Relaxed structures from a DFT study of the reaction Cl* + H* → HCl(g) (recombinative desorption) at neighbouring atoms of two dimers in one row (Si-Cl and Si-H) on otherwise H-covered Si(001)-2×1, strained by +3.0% in its plane

They can include metastable forms and reference structures, such as a clean host or a free molecule. Learned potentials proposed many of the starting structures, and made any amorphous part.

A slab (ClH47Si112), relaxed in r2SCAN+rVV10 with the first 64 atoms held:
160
Lattice="15.836 0 0 0 15.836 0 0 0 25" pbc="T T F"
H 1.98 0.826 6
H 5.939 0.826 6
H 9.898 0.826 6
H 13.857 0.826 6
H 1.98 3.134 6
H 5.939 3.134 6
H 9.898 3.134 6
H 13.857 3.134 6
H 1.98 4.785 6
H 5.939 4.785 6
H 9.898 4.785 6
H 13.857 4.785 6
H 1.98 7.093 6
H 5.939 7.093 6
H 9.898 7.093 6
H 13.857 7.093 6
H 1.98 8.743 6
H 5.939 8.743 6
H 9.898 8.743 6
H 13.857 8.743 6
H 1.98 11.052 6
H 5.939 11.052 6
H 9.898 11.052 6
H 13.857 11.052 6
H 1.98 12.703 6
H 5.939 12.703 6
H 9.898 12.703 6
H 13.857 12.703 6
H 1.98 15.011 6
H 5.939 15.011 6
H 9.898 15.011 6
H 13.857 15.011 6
Si 1.98 1.98 6.942
Si 5.939 1.98 6.942
Si 9.898 1.98 6.942
Si 13.857 1.98 6.942
Si 1.98 5.939 6.942
Si 5.939 5.939 6.942
Si 9.898 5.939 6.942
Si 13.857 5.939 6.942
Si 1.98 9.898 6.942
Si 5.939 9.898 6.942
Si 9.898 9.898 6.942
Si 13.857 9.898 6.942
Si 1.98 13.857 6.942
Si 5.939 13.857 6.942
Si 9.898 13.857 6.942
Si 13.857 13.857 6.942
Si 0 1.98 8.273
Si 3.959 1.98 8.273
Si 7.918 1.98 8.273
Si 11.877 1.98 8.273
Si 0 5.939 8.273
Si 3.959 5.939 8.273
Si 7.918 5.939 8.273
Si 11.877 5.939 8.273
Si 0 9.898 8.273
Si 3.959 9.898 8.273
Si 7.918 9.898 8.273
Si 11.877 9.898 8.273
Si 0 13.857 8.273
Si 3.959 13.857 8.273
Si 7.918 13.857 8.273
Si 11.877 13.857 8.273
Si 3.992 0 9.601
Si 7.885 0 9.601
Si 11.91 0 9.601
Si 15.803 0 9.601
Si 3.991 3.959 9.6
Si 7.884 3.959 9.601
Si 11.91 3.959 9.601
Si 15.803 3.959 9.601
Si 3.991 7.918 9.6
Si 7.885 7.918 9.6
Si 11.912 7.918 9.599
Si 15.804 7.918 9.601
Si 3.991 11.877 9.6
Si 7.884 11.877 9.601
Si 11.91 11.877 9.601
Si 15.803 11.877 9.6
Si 1.979 0 10.835
Si 9.897 0 10.836
Si 1.979 3.959 10.835
Si 9.897 3.96 10.835
Si 1.98 7.918 10.836
Si 9.9 7.918 10.831
Si 1.979 11.877 10.835
Si 9.897 11.876 10.835
Si 5.939 0 11.022
Si 13.856 0 11.022
Si 5.937 3.958 11.02
Si 13.857 3.959 11.022
Si 5.937 7.918 11.02
Si 13.858 7.918 11.022
Si 5.937 11.878 11.02
Si 13.857 11.877 11.022
Si 1.98 1.98 12.113
Si 9.897 1.98 12.114
Si 1.98 5.938 12.114
Si 9.902 5.942 12.112
Si 1.98 9.898 12.113
Si 9.902 9.894 12.113
Si 1.979 13.857 12.113
Si 9.897 13.856 12.114
Si 5.938 1.98 12.401
Si 13.857 1.98 12.401
Si 5.933 5.937 12.396
Si 13.86 5.938 12.4
Si 5.933 9.899 12.396
Si 13.86 9.898 12.4
Si 5.938 13.856 12.401
Si 13.857 13.856 12.401
Si 0.13 1.98 13.596
Si 3.829 1.98 13.596
Si 8.047 1.981 13.597
Si 11.747 1.98 13.597
Si 0.132 5.939 13.597
Si 3.828 5.939 13.598
Si 8.042 5.93 13.586
Si 11.752 5.938 13.597
Si 0.132 9.897 13.596
Si 3.828 9.898 13.598
Si 8.042 9.906 13.587
Si 11.752 9.898 13.598
Si 0.13 13.856 13.596
Si 3.829 13.856 13.596
Si 8.047 13.855 13.597
Si 11.747 13.856 13.596
Si 8.687 7.918 14.74
Si 0.769 0 14.771
Si 3.191 0 14.771
Si 8.686 0 14.771
Si 11.108 0 14.771
Si 0.769 3.959 14.772
Si 3.191 3.959 14.773
Si 8.687 3.961 14.774
Si 11.109 3.96 14.773
Si 0.771 7.918 14.772
Si 3.193 7.918 14.775
Si 11.114 7.918 14.768
Si 0.769 11.877 14.772
Si 3.191 11.877 14.772
Si 8.687 11.876 14.774
Si 11.109 11.876 14.773
H 0.276 0 16.181
H 3.683 0.001 16.181
H 8.194 -0.001 16.182
H 11.599 0 16.182
H 0.276 3.959 16.181
H 3.684 3.958 16.183
H 8.19 3.968 16.182
H 11.601 3.961 16.183
H 0.276 7.918 16.181
H 3.685 7.918 16.184
H 11.565 7.918 16.192
H 0.276 11.876 16.181
H 3.684 11.878 16.182
H 8.19 11.87 16.182
H 11.602 11.876 16.183
Cl 7.972 7.916 16.701

A slab (H46Si112), relaxed in r2SCAN+rVV10 with the first 64 atoms held:
158
Lattice="15.836 0 0 0 15.836 0 0 0 25" pbc="T T F"
H 1.98 0.826 6
H 5.939 0.826 6
H 9.898 0.826 6
H 13.857 0.826 6
H 1.98 3.134 6
H 5.939 3.134 6
H 9.898 3.134 6
H 13.857 3.134 6
H 1.98 4.785 6
H 5.939 4.785 6
H 9.898 4.785 6
H 13.857 4.785 6
H 1.98 7.093 6
H 5.939 7.093 6
H 9.898 7.093 6
H 13.857 7.093 6
H 1.98 8.743 6
H 5.939 8.743 6
H 9.898 8.743 6
H 13.857 8.743 6
H 1.98 11.052 6
H 5.939 11.052 6
H 9.898 11.052 6
H 13.857 11.052 6
H 1.98 12.703 6
H 5.939 12.703 6
H 9.898 12.703 6
H 13.857 12.703 6
H 1.98 15.011 6
H 5.939 15.011 6
H 9.898 15.011 6
H 13.857 15.011 6
Si 1.98 1.98 6.942
Si 5.939 1.98 6.942
Si 9.898 1.98 6.942
Si 13.857 1.98 6.942
Si 1.98 5.939 6.942
Si 5.939 5.939 6.942
Si 9.898 5.939 6.942
Si 13.857 5.939 6.942
Si 1.98 9.898 6.942
Si 5.939 9.898 6.942
Si 9.898 9.898 6.942
Si 13.857 9.898 6.942
Si 1.98 13.857 6.942
Si 5.939 13.857 6.942
Si 9.898 13.857 6.942
Si 13.857 13.857 6.942
Si 0 1.98 8.273
Si 3.959 1.98 8.273
Si 7.918 1.98 8.273
Si 11.877 1.98 8.273
Si 0 5.939 8.273
Si 3.959 5.939 8.273
Si 7.918 5.939 8.273
Si 11.877 5.939 8.273
Si 0 9.898 8.273
Si 3.959 9.898 8.273
Si 7.918 9.898 8.273
Si 11.877 9.898 8.273
Si 0 13.857 8.273
Si 3.959 13.857 8.273
Si 7.918 13.857 8.273
Si 11.877 13.857 8.273
Si 3.993 0 9.601
Si 7.885 0 9.6
Si 11.914 0.001 9.597
Si 15.804 0 9.6
Si 3.988 3.958 9.596
Si 7.883 3.959 9.597
Si 11.916 3.96 9.596
Si 15.805 3.959 9.598
Si 3.992 7.92 9.6
Si 7.888 7.921 9.604
Si 11.915 7.921 9.598
Si 15.805 7.919 9.599
Si 3.988 11.878 9.599
Si 7.882 11.873 9.607
Si 11.9 11.868 9.613
Si 15.801 11.878 9.6
Si 1.98 0 10.834
Si 9.899 3.946 10.822
Si 1.979 3.959 10.835
Si 1.98 7.92 10.835
Si 9.904 7.927 10.837
Si 1.977 11.88 10.834
Si 9.9 15.832 10.825
Si 9.881 11.861 10.862
Si 5.94 -0.001 11.022
Si 13.858 -0.001 11.02
Si 5.934 3.954 11.012
Si 13.861 3.957 11.018
Si 5.939 7.928 11.022
Si 13.861 7.922 11.021
Si 5.931 11.885 11.021
Si 13.857 11.88 11.023
Si 1.98 1.979 12.112
Si 9.9 1.974 12.107
Si 1.98 5.939 12.111
Si 9.919 5.938 12.087
Si 1.976 9.901 12.112
Si 1.98 13.858 12.115
Si 9.897 13.856 12.108
Si 9.919 9.872 12.178
Si 5.938 1.981 12.398
Si 13.858 1.979 12.397
Si 5.919 5.939 12.378
Si 13.869 5.938 12.39
Si 5.913 9.909 12.403
Si 13.869 9.903 12.401
Si 5.945 13.86 12.405
Si 13.853 13.858 12.402
Si 8.032 5.922 13.545
Si 0.13 1.979 13.595
Si 3.83 1.979 13.595
Si 8.049 1.982 13.589
Si 11.749 1.977 13.59
Si 0.133 5.939 13.596
Si 3.825 5.939 13.597
Si 11.763 5.935 13.579
Si 0.134 9.901 13.6
Si 3.815 9.904 13.601
Si 11.79 9.929 13.629
Si 8.057 13.841 13.59
Si 0.127 13.859 13.595
Si 3.832 13.858 13.596
Si 11.742 13.853 13.592
Si 7.979 10.001 13.667
Si 8.75 7.96 14.483
Si 11.141 7.927 14.738
Si 0.769 0.001 14.771
Si 3.191 0.001 14.771
Si 0.769 3.958 14.77
Si 3.191 3.958 14.771
Si 8.698 3.967 14.757
Si 11.117 3.963 14.76
Si 0.768 7.919 14.771
Si 3.19 7.919 14.772
Si 0.766 11.883 14.774
Si 3.188 11.885 14.777
Si 11.078 11.893 14.787
Si 8.681 15.833 14.76
Si 11.103 15.834 14.764
Si 8.646 11.923 14.881
H 0.277 0.003 16.181
H 3.683 0.004 16.181
H 8.191 0.004 16.172
H 11.597 0.003 16.174
H 0.277 3.96 16.181
H 3.684 3.961 16.181
H 8.193 3.995 16.162
H 11.602 3.971 16.173
H 0.276 7.916 16.182
H 3.68 7.918 16.183
H 11.504 7.878 16.186
H 0.27 11.88 16.183
H 3.681 11.88 16.186
H 11.635 11.911 16.172

A slab (H46Si112), relaxed in r2SCAN+rVV10 with the first 64 atoms held:
158
Lattice="15.836 0 0 0 15.836 0 0 0 25" pbc="T T F"
H 1.98 0.826 6
H 5.939 0.826 6
H 9.898 0.826 6
H 13.857 0.826 6
H 1.98 3.134 6
H 5.939 3.134 6
H 9.898 3.134 6
H 13.857 3.134 6
H 1.98 4.785 6
H 5.939 4.785 6
H 9.898 4.785 6
H 13.857 4.785 6
H 1.98 7.093 6
H 5.939 7.093 6
H 9.898 7.093 6
H 13.857 7.093 6
H 1.98 8.743 6
H 5.939 8.743 6
H 9.898 8.743 6
H 13.857 8.743 6
H 1.98 11.052 6
H 5.939 11.052 6
H 9.898 11.052 6
H 13.857 11.052 6
H 1.98 12.703 6
H 5.939 12.703 6
H 9.898 12.703 6
H 13.857 12.703 6
H 1.98 15.011 6
H 5.939 15.011 6
H 9.898 15.011 6
H 13.857 15.011 6
Si 1.98 1.98 6.942
Si 5.939 1.98 6.942
Si 9.898 1.98 6.942
Si 13.857 1.98 6.942
Si 1.98 5.939 6.942
Si 5.939 5.939 6.942
Si 9.898 5.939 6.942
Si 13.857 5.939 6.942
Si 1.98 9.898 6.942
Si 5.939 9.898 6.942
Si 9.898 9.898 6.942
Si 13.857 9.898 6.942
Si 1.98 13.857 6.942
Si 5.939 13.857 6.942
Si 9.898 13.857 6.942
Si 13.857 13.857 6.942
Si 0 1.98 8.273
Si 3.959 1.98 8.273
Si 7.918 1.98 8.273
Si 11.877 1.98 8.273
Si 0 5.939 8.273
Si 3.959 5.939 8.273
Si 7.918 5.939 8.273
Si 11.877 5.939 8.273
Si 0 9.898 8.273
Si 3.959 9.898 8.273
Si 7.918 9.898 8.273
Si 11.877 9.898 8.273
Si 0 13.857 8.273
Si 3.959 13.857 8.273
Si 7.918 13.857 8.273
Si 11.877 13.857 8.273
Si 3.989 0.001 9.597
Si 7.884 0 9.597
Si 11.915 0 9.595
Si 15.804 0 9.598
Si 3.993 3.958 9.601
Si 7.885 3.959 9.6
Si 11.913 3.958 9.597
Si 15.803 3.959 9.6
Si 3.989 7.917 9.6
Si 7.883 7.922 9.607
Si 11.898 7.926 9.613
Si 15.799 7.917 9.6
Si 3.993 11.875 9.6
Si 7.889 11.874 9.604
Si 11.913 11.874 9.598
Si 15.804 11.876 9.599
Si 1.979 0 10.834
Si 9.9 0.012 10.823
Si 1.98 3.959 10.834
Si 9.901 3.965 10.826
Si 1.976 7.915 10.833
Si 1.98 11.875 10.834
Si 9.904 11.867 10.839
Si 9.881 7.937 10.865
Si 5.934 0.004 11.012
Si 13.86 0.001 11.018
Si 5.94 3.96 11.022
Si 13.857 3.96 11.019
Si 5.931 7.911 11.022
Si 13.855 7.915 11.023
Si 5.939 11.866 11.023
Si 13.859 11.872 11.021
Si 1.979 1.98 12.111
Si 9.899 1.986 12.106
Si 1.979 5.937 12.114
Si 9.895 5.941 12.109
Si 1.974 9.894 12.111
Si 1.979 13.855 12.11
Si 9.917 13.857 12.087
Si 9.913 9.926 12.183
Si 5.938 1.978 12.397
Si 13.857 1.98 12.397
Si 5.945 5.936 12.404
Si 13.849 5.936 12.402
Si 5.914 9.886 12.405
Si 13.865 9.892 12.402
Si 5.92 13.855 12.379
Si 13.866 13.856 12.39
Si 8.032 13.868 13.547
Si 0.129 1.979 13.593
Si 3.829 1.979 13.593
Si 8.049 1.976 13.59
Si 11.747 1.982 13.59
Si 0.126 5.936 13.593
Si 3.831 5.937 13.594
Si 11.74 5.945 13.593
Si 8.056 5.956 13.591
Si 0.132 9.893 13.598
Si 3.815 9.891 13.6
Si 11.787 9.867 13.631
Si 0.132 13.856 13.594
Si 3.825 13.856 13.596
Si 11.761 13.857 13.58
Si 7.977 9.792 13.675
Si 8.746 11.832 14.493
Si 11.137 11.867 14.742
Si 0.768 0 14.768
Si 3.19 0.001 14.769
Si 0.768 3.958 14.769
Si 3.19 3.958 14.769
Si 8.679 3.963 14.76
Si 11.101 3.962 14.764
Si 0.766 7.912 14.772
Si 3.187 7.91 14.776
Si 11.072 7.904 14.789
Si 0.768 11.876 14.769
Si 3.189 11.876 14.771
Si 8.696 15.825 14.757
Si 11.116 15.831 14.759
Si 8.639 7.871 14.892
H 3.683 -0.001 16.179
H 0.276 3.956 16.179
H 3.682 3.956 16.18
H 8.191 3.955 16.172
H 11.595 3.957 16.174
H 0.27 7.914 16.181
H 3.68 7.915 16.185
H 11.628 7.885 16.175
H 0.275 11.878 16.179
H 3.682 11.877 16.181
H 11.503 11.919 16.189
H 0.276 15.834 16.179
H 8.194 15.8 16.163
H 11.601 15.824 16.172

A slab (H46Si112), relaxed in r2SCAN+rVV10 with the first 64 atoms held:
158
Lattice="15.836 0 0 0 15.836 0 0 0 25" pbc="T T F"
H 1.98 0.826 6
H 5.939 0.826 6
H 9.898 0.826 6
H 13.857 0.826 6
H 1.98 3.134 6
H 5.939 3.134 6
H 9.898 3.134 6
H 13.857 3.134 6
H 1.98 4.785 6
H 5.939 4.785 6
H 9.898 4.785 6
H 13.857 4.785 6
H 1.98 7.093 6
H 5.939 7.093 6
H 9.898 7.093 6
H 13.857 7.093 6
H 1.98 8.743 6
H 5.939 8.743 6
H 9.898 8.743 6
H 13.857 8.743 6
H 1.98 11.052 6
H 5.939 11.052 6
H 9.898 11.052 6
H 13.857 11.052 6
H 1.98 12.703 6
H 5.939 12.703 6
H 9.898 12.703 6
H 13.857 12.703 6
H 1.98 15.011 6
H 5.939 15.011 6
H 9.898 15.011 6
H 13.857 15.011 6
Si 1.98 1.98 6.942
Si 5.939 1.98 6.942
Si 9.898 1.98 6.942
Si 13.857 1.98 6.942
Si 1.98 5.939 6.942
Si 5.939 5.939 6.942
Si 9.898 5.939 6.942
Si 13.857 5.939 6.942
Si 1.98 9.898 6.942
Si 5.939 9.898 6.942
Si 9.898 9.898 6.942
Si 13.857 9.898 6.942
Si 1.98 13.857 6.942
Si 5.939 13.857 6.942
Si 9.898 13.857 6.942
Si 13.857 13.857 6.942
Si 0 1.98 8.273
Si 3.959 1.98 8.273
Si 7.918 1.98 8.273
Si 11.877 1.98 8.273
Si 0 5.939 8.273
Si 3.959 5.939 8.273
Si 7.918 5.939 8.273
Si 11.877 5.939 8.273
Si 0 9.898 8.273
Si 3.959 9.898 8.273
Si 7.918 9.898 8.273
Si 11.877 9.898 8.273
Si 0 13.857 8.273
Si 3.959 13.857 8.273
Si 7.918 13.857 8.273
Si 11.877 13.857 8.273
Si 3.991 0 9.6
Si 7.886 0 9.6
Si 11.912 0 9.599
Si 15.804 0 9.599
Si 3.991 3.959 9.6
Si 7.886 3.959 9.6
Si 11.912 3.959 9.599
Si 15.803 3.959 9.599
Si 3.991 7.918 9.6
Si 7.887 7.919 9.603
Si 11.907 7.919 9.602
Si 15.802 7.918 9.6
Si 3.991 11.877 9.6
Si 7.887 11.876 9.603
Si 11.906 11.876 9.603
Si 15.802 11.877 9.6
Si 1.979 0 10.834
Si 9.9 0.002 10.833
Si 1.979 3.959 10.834
Si 9.899 3.957 10.833
Si 1.978 7.918 10.834
Si 9.896 7.92 10.844
Si 1.978 11.877 10.834
Si 9.895 11.875 10.844
Si 5.938 0.001 11.019
Si 13.858 0.001 11.019
Si 5.938 3.957 11.019
Si 13.858 3.958 11.019
Si 5.937 7.917 11.02
Si 13.856 7.918 11.021
Si 5.937 11.878 11.02
Si 13.856 11.878 11.021
Si 1.979 1.98 12.113
Si 9.899 1.979 12.11
Si 1.978 5.938 12.112
Si 9.901 5.939 12.113
Si 1.976 9.897 12.112
Si 9.901 9.898 12.136
Si 1.978 13.857 12.112
Si 9.9 13.857 12.113
Si 5.938 1.979 12.399
Si 13.856 1.979 12.399
Si 5.932 5.937 12.396
Si 13.858 5.936 12.398
Si 5.925 9.897 12.397
Si 13.859 9.897 12.399
Si 5.933 13.858 12.396
Si 13.857 13.859 12.398
Si 0.129 1.979 13.595
Si 3.829 1.979 13.595
Si 8.049 1.979 13.591
Si 11.747 1.979 13.594
Si 0.129 5.938 13.595
Si 3.827 5.938 13.596
Si 8.039 5.928 13.586
Si 11.751 5.934 13.594
Si 0.129 9.897 13.596
Si 3.822 9.898 13.597
Si 8.018 9.898 13.609
Si 11.761 9.898 13.606
Si 0.129 13.857 13.594
Si 3.827 13.857 13.595
Si 8.039 13.866 13.587
Si 11.751 13.861 13.595
Si 8.706 7.911 14.702
Si 8.704 11.884 14.706
Si 0.768 0 14.77
Si 3.189 0.001 14.771
Si 8.686 0.003 14.769
Si 11.108 0.002 14.77
Si 0.768 3.959 14.77
Si 3.19 3.958 14.771
Si 8.687 3.955 14.768
Si 11.108 3.957 14.769
Si 0.767 7.917 14.77
Si 3.188 7.917 14.772
Si 11.115 7.915 14.766
Si 0.767 11.878 14.77
Si 3.188 11.878 14.771
Si 11.113 11.881 14.767
H 0.275 0 16.18
H 3.682 0 16.181
H 8.192 0.002 16.178
H 11.599 0.003 16.18
H 0.275 3.958 16.181
H 3.682 3.959 16.181
H 8.191 3.957 16.177
H 11.599 3.957 16.18
H 0.274 7.917 16.18
H 3.681 7.918 16.182
H 11.594 7.906 16.18
H 0.274 11.878 16.18
H 3.681 11.878 16.181
H 11.593 11.889 16.18
